Relaxed structures from a DFT study of Ti(CH3)Cl adsorbed on Si-terminated C54-TiSi2(111)

They can include metastable forms and reference structures, such as a clean host or a free molecule. Learned potentials proposed many of the starting structures, and made any amorphous part.

A slab (CClH3Si48Ti25), relaxed in rev-vdW-DF2 with the first 30 atoms held:
78
Lattice="11.8869 0 0 -3.2621 11.4608 0 0 0 22.5" pbc="T T F"
Si 0.07 2.651 6
Si 6.014 2.651 6
Si 2.945 6.471 6
Si 8.889 6.471 6
Si -0.123 10.292 6
Si 5.82 10.292 6
Si 3.042 1.896 6.934
Si 8.986 1.896 6.934
Si -0.026 5.716 6.934
Si 5.917 5.716 6.934
Si 2.849 9.536 6.934
Si 8.792 9.536 6.934
Ti 5.072 0.384 7.256
Ti 11.016 0.384 7.256
Ti 2.004 4.204 7.256
Ti 7.947 4.204 7.256
Ti -1.065 8.024 7.256
Ti 4.879 8.024 7.256
Ti -0.968 3.448 8.19
Ti 4.975 3.448 8.19
Ti 1.907 7.269 8.19
Ti 7.85 7.269 8.19
Ti -1.162 11.089 8.19
Ti 4.782 11.089 8.19
Si 1.062 1.936 8.512
Si 7.005 1.936 8.512
Si 3.937 5.757 8.512
Si 9.88 5.757 8.512
Si 0.868 9.577 8.512
Si 6.812 9.577 8.512
Si 3.982 1.203 9.451
Si 9.938 1.21 9.463
Si 0.926 5.026 9.463
Si 6.898 5.035 9.457
Si -2.155 8.848 9.465
Si 3.798 8.859 9.454
Si 8.874 3.448 9.742
Si 2.921 3.453 9.748
Si -0.15 7.275 9.72
Si 5.793 7.279 9.738
Si 2.727 11.098 9.735
Si 8.668 11.095 9.746
Si -0.05 2.696 10.54
Si 5.878 2.684 10.54
Si 8.781 6.508 10.481
Si -0.253 10.336 10.542
Si 5.697 10.341 10.543
Si 2.819 6.525 10.55
Ti 4.886 5.021 11.046
Ti 1.999 1.194 11.145
Ti 7.93 1.195 11.15
Ti -1.083 4.997 11.126
Ti 1.801 8.833 11.147
Ti 7.715 8.785 11.187
Ti 4.922 0.455 11.893
Ti 10.858 0.458 11.905
Ti 1.881 4.289 11.92
Ti 7.786 4.295 11.886
Ti -1.206 8.106 11.877
Ti 4.711 8.079 11.871
Si 3.816 2.776 12.316
Si 9.728 2.758 12.279
Si 0.718 6.564 12.252
Si -2.351 10.395 12.268
Si 3.606 10.397 12.271
Si 6.543 6.495 12.722
Si 8.979 6.464 12.802
Si 0.185 2.637 12.9
Si 6.131 2.643 12.942
Si 5.937 10.243 12.904
Si -0.014 10.288 12.907
Si 3.011 6.463 12.959
Ti 4.796 4.819 13.792
C 6.308 6.475 14.728
H 6.722 7.471 14.944
H 5.298 6.533 15.187
H 6.923 5.735 15.264
Cl 4.152 4.047 15.809

A slab (CClH3Si48Ti25), relaxed in rev-vdW-DF2 with the first 30 atoms held:
78
Lattice="11.8869 0 0 -3.2621 11.4608 0 0 0 22.5" pbc="T T F"
Si 0.07 2.651 6
Si 6.014 2.651 6
Si 2.945 6.471 6
Si 8.889 6.471 6
Si -0.123 10.292 6
Si 5.82 10.292 6
Si 3.042 1.896 6.934
Si 8.986 1.896 6.934
Si -0.026 5.716 6.934
Si 5.917 5.716 6.934
Si 2.849 9.536 6.934
Si 8.792 9.536 6.934
Ti 5.072 0.384 7.256
Ti 11.016 0.384 7.256
Ti 2.004 4.204 7.256
Ti 7.947 4.204 7.256
Ti -1.065 8.024 7.256
Ti 4.879 8.024 7.256
Ti -0.968 3.448 8.19
Ti 4.975 3.448 8.19
Ti 1.907 7.269 8.19
Ti 7.85 7.269 8.19
Ti -1.162 11.089 8.19
Ti 4.782 11.089 8.19
Si 1.062 1.936 8.512
Si 7.005 1.936 8.512
Si 3.937 5.757 8.512
Si 9.88 5.757 8.512
Si 0.868 9.577 8.512
Si 6.812 9.577 8.512
Si 4.022 1.215 9.457
Si 9.938 1.206 9.463
Si 0.923 5.039 9.454
Si 6.857 5.028 9.465
Si -2.155 8.843 9.451
Si 3.801 8.851 9.463
Si 2.918 3.459 9.738
Si 8.861 3.455 9.72
Si -0.148 7.277 9.735
Si 5.793 7.274 9.746
Si 2.737 11.089 9.742
Si 8.671 11.093 9.748
Si 5.906 2.688 10.481
Si 2.822 6.521 10.543
Si 8.759 6.516 10.542
Si -0.259 10.324 10.539
Si 5.7 10.336 10.541
Si -0.056 2.704 10.55
Ti 2.012 1.2 11.046
Ti 7.928 1.177 11.126
Ti -1.074 5.013 11.147
Ti 7.749 8.834 11.145
Ti 4.84 4.964 11.188
Ti 1.793 8.835 11.15
Ti 4.912 0.473 11.886
Ti 10.892 0.468 11.921
Ti 1.835 4.258 11.871
Ti 7.806 4.286 11.877
Ti -1.216 8.095 11.893
Ti 4.72 8.098 11.905
Si 9.73 2.743 12.251
Si 0.731 6.576 12.27
Si 6.66 6.574 12.269
Si -2.322 10.416 12.315
Si 3.591 10.398 12.279
Si 3.668 2.673 12.721
Si 6.104 2.643 12.801
Si 3.063 6.422 12.904
Si 8.998 6.468 12.907
Si -0.008 10.284 12.942
Si 5.935 10.276 12.901
Si 0.136 2.642 12.959
Ti 1.918 0.997 13.792
C 3.43 2.651 14.727
H 3.847 3.645 14.946
H 2.419 2.711 15.184
H 4.042 1.908 15.261
Cl 1.265 0.233 15.809

A slab (CClH3Si48Ti25), relaxed in rev-vdW-DF2 with the first 30 atoms held:
78
Lattice="11.8869 0 0 -3.2621 11.4608 0 0 0 22.5" pbc="T T F"
Si 0.07 2.651 6
Si 6.014 2.651 6
Si 2.945 6.471 6
Si 8.889 6.471 6
Si -0.123 10.292 6
Si 5.82 10.292 6
Si 3.042 1.896 6.934
Si 8.986 1.896 6.934
Si -0.026 5.716 6.934
Si 5.917 5.716 6.934
Si 2.849 9.536 6.934
Si 8.792 9.536 6.934
Ti 5.072 0.384 7.256
Ti 11.016 0.384 7.256
Ti 2.004 4.204 7.256
Ti 7.947 4.204 7.256
Ti -1.065 8.024 7.256
Ti 4.879 8.024 7.256
Ti -0.968 3.448 8.19
Ti 4.975 3.448 8.19
Ti 1.907 7.269 8.19
Ti 7.85 7.269 8.19
Ti -1.162 11.089 8.19
Ti 4.782 11.089 8.19
Si 1.062 1.936 8.512
Si 7.005 1.936 8.512
Si 3.937 5.757 8.512
Si 9.88 5.757 8.512
Si 0.868 9.577 8.512
Si 6.812 9.577 8.512
Si 3.829 8.855 9.44
Si 4.006 1.21 9.466
Si 9.928 1.209 9.455
Si 0.905 5.024 9.453
Si 6.873 5.035 9.46
Si -2.162 8.867 9.457
Si 2.917 3.449 9.738
Si 8.859 3.448 9.733
Si -0.184 7.278 9.738
Si 5.809 7.275 9.743
Si 2.726 11.077 9.738
Si 8.672 11.109 9.742
Si 5.894 2.708 10.541
Si 2.84 6.49 10.549
Si 8.767 6.533 10.509
Si -0.265 10.325 10.522
Si 5.701 10.329 10.523
Si -0.067 2.688 10.551
Ti 1.792 8.787 10.986
Ti 7.924 1.171 11.132
Ti -1.077 5.012 11.14
Ti 2 1.187 11.167
Ti 4.875 5.013 11.157
Ti 7.736 8.822 11.155
Ti 4.958 0.476 11.895
Ti 10.834 0.452 11.888
Ti 1.861 4.254 11.904
Ti 7.793 4.28 11.895
Ti 4.711 8.101 11.877
Ti -1.117 8.136 12.05
Si 0.803 6.56 12.162
Si 3.817 2.76 12.275
Si 9.739 2.758 12.261
Si 6.648 6.583 12.295
Si -2.381 10.399 12.312
Si 3.513 10.344 12.352
Si 8.98 6.443 12.838
Si 0.186 2.625 12.915
Si 6.151 2.62 12.906
Si 5.875 10.281 12.879
Si -0.097 10.486 12.893
Si 3.057 6.484 12.974
Ti 1.652 8.732 13.767
H -1.298 7.839 14.244
C -0.246 8.039 14.568
H 0.081 7.108 15.066
H -0.348 8.841 15.323
Cl 2.747 9.162 15.682

A slab (CClH3Si48Ti25), relaxed in rev-vdW-DF2 with the first 30 atoms held:
78
Lattice="11.8869 0 0 -3.2621 11.4608 0 0 0 22.5" pbc="T T F"
Si 0.07 2.651 6
Si 6.014 2.651 6
Si 2.945 6.471 6
Si 8.889 6.471 6
Si -0.123 10.292 6
Si 5.82 10.292 6
Si 3.042 1.896 6.934
Si 8.986 1.896 6.934
Si -0.026 5.716 6.934
Si 5.917 5.716 6.934
Si 2.849 9.536 6.934
Si 8.792 9.536 6.934
Ti 5.072 0.384 7.256
Ti 11.016 0.384 7.256
Ti 2.004 4.204 7.256
Ti 7.947 4.204 7.256
Ti -1.065 8.024 7.256
Ti 4.879 8.024 7.256
Ti -0.968 3.448 8.19
Ti 4.975 3.448 8.19
Ti 1.907 7.269 8.19
Ti 7.85 7.269 8.19
Ti -1.162 11.089 8.19
Ti 4.782 11.089 8.19
Si 1.062 1.936 8.512
Si 7.005 1.936 8.512
Si 3.937 5.757 8.512
Si 9.88 5.757 8.512
Si 0.868 9.577 8.512
Si 6.812 9.577 8.512
Si 3.995 1.203 9.464
Si 9.943 1.207 9.46
Si 0.935 5.024 9.466
Si 6.87 5.018 9.457
Si 3.805 8.841 9.455
Si -2.122 8.857 9.461
Si 2.931 3.452 9.744
Si 8.866 3.454 9.724
Si -0.127 7.266 9.743
Si 5.787 7.255 9.726
Si 2.726 11.094 9.713
Si 8.665 11.088 9.756
Si -0.04 2.7 10.547
Si 5.888 2.704 10.546
Si 2.831 6.515 10.549
Si 8.761 6.509 10.542
Si -0.253 10.314 10.517
Si 5.667 10.367 10.572
Ti 7.698 8.818 11.02
Ti 7.928 1.198 11.1
Ti 4.89 5.013 11.15
Ti 1.81 8.827 11.143
Ti 2.001 1.163 11.16
Ti -1.073 5.011 11.153
Ti 4.984 0.433 11.887
Ti 10.846 0.384 11.942
Ti 1.875 4.26 11.909
Ti 7.825 4.261 11.904
Ti -1.2 8.096 11.881
Ti 4.784 8.081 11.889
Si 9.772 2.724 12.239
Si 3.765 10.388 12.246
Si 3.838 2.738 12.258
Si 0.75 6.558 12.28
Si 6.774 6.599 12.337
Si -2.345 10.376 12.43
Si 0.207 2.576 12.907
Si 6.178 2.608 12.912
Si 3.095 6.448 12.91
Si 9.111 6.363 12.936
Si 0.038 10.261 12.855
Si 6.032 10.149 13.134
Ti 8.128 8.679 13.747
C 6.162 9.558 15.036
H 6.393 8.506 15.31
H 5.089 9.641 15.271
Cl 9.253 8.635 15.707
H 6.721 10.239 15.691

A slab (CClH3Si48Ti25), relaxed in rev-vdW-DF2 with the first 30 atoms held:
78
Lattice="11.8869 0 0 -3.2621 11.4608 0 0 0 22.5" pbc="T T F"
Si 0.07 2.651 6
Si 6.014 2.651 6
Si 2.945 6.471 6
Si 8.889 6.471 6
Si -0.123 10.292 6
Si 5.82 10.292 6
Si 3.042 1.896 6.934
Si 8.986 1.896 6.934
Si -0.026 5.716 6.934
Si 5.917 5.716 6.934
Si 2.849 9.536 6.934
Si 8.792 9.536 6.934
Ti 5.072 0.384 7.256
Ti 11.016 0.384 7.256
Ti 2.004 4.204 7.256
Ti 7.947 4.204 7.256
Ti -1.065 8.024 7.256
Ti 4.879 8.024 7.256
Ti -0.968 3.448 8.19
Ti 4.975 3.448 8.19
Ti 1.907 7.269 8.19
Ti 7.85 7.269 8.19
Ti -1.162 11.089 8.19
Ti 4.782 11.089 8.19
Si 1.062 1.936 8.512
Si 7.005 1.936 8.512
Si 3.937 5.757 8.512
Si 9.88 5.757 8.512
Si 0.868 9.577 8.512
Si 6.812 9.577 8.512
Si 0.954 5.035 9.44
Si 3.998 1.215 9.46
Si 9.917 1.203 9.453
Si 6.849 5.046 9.457
Si 3.79 8.849 9.455
Si -2.131 8.851 9.466
Si 2.934 3.454 9.743
Si 8.828 3.457 9.738
Si -0.149 7.257 9.738
Si 5.797 7.289 9.742
Si 2.722 11.088 9.733
Si 8.667 11.089 9.738
Si -0.035 2.67 10.549
Si 5.891 2.712 10.509
Si 2.826 6.508 10.524
Si 8.746 6.504 10.522
Si -0.243 10.348 10.541
Si 5.683 10.329 10.551
Ti -1.084 4.967 10.985
Ti 7.935 1.191 11.14
Ti 1.786 8.811 11.132
Ti 2 1.192 11.157
Ti 4.861 5.002 11.155
Ti 7.75 8.827 11.166
Ti 10.873 0.433 11.904
Ti 4.918 0.46 11.894
Ti 1.836 4.28 11.877
Ti -1.179 8.116 11.895
Ti 4.696 8.093 11.888
Ti 7.895 4.317 12.05
Si 9.815 2.74 12.162
Si 3.772 2.762 12.296
Si 6.63 6.579 12.312
Si -2.321 10.401 12.275
Si 3.601 10.398 12.261
Si 0.637 6.523 12.353
Si 6.104 2.623 12.838
Si 2.999 6.461 12.879
Si 8.913 6.667 12.893
Si 0.014 10.261 12.906
Si 5.935 10.266 12.915
Si 0.181 2.662 12.974
Ti -1.225 4.91 13.766
H 7.705 4.025 14.253
C 8.761 4.22 14.566
H 9.09 3.29 15.064
H 8.67 5.024 15.321
Cl -0.135 5.335 15.685
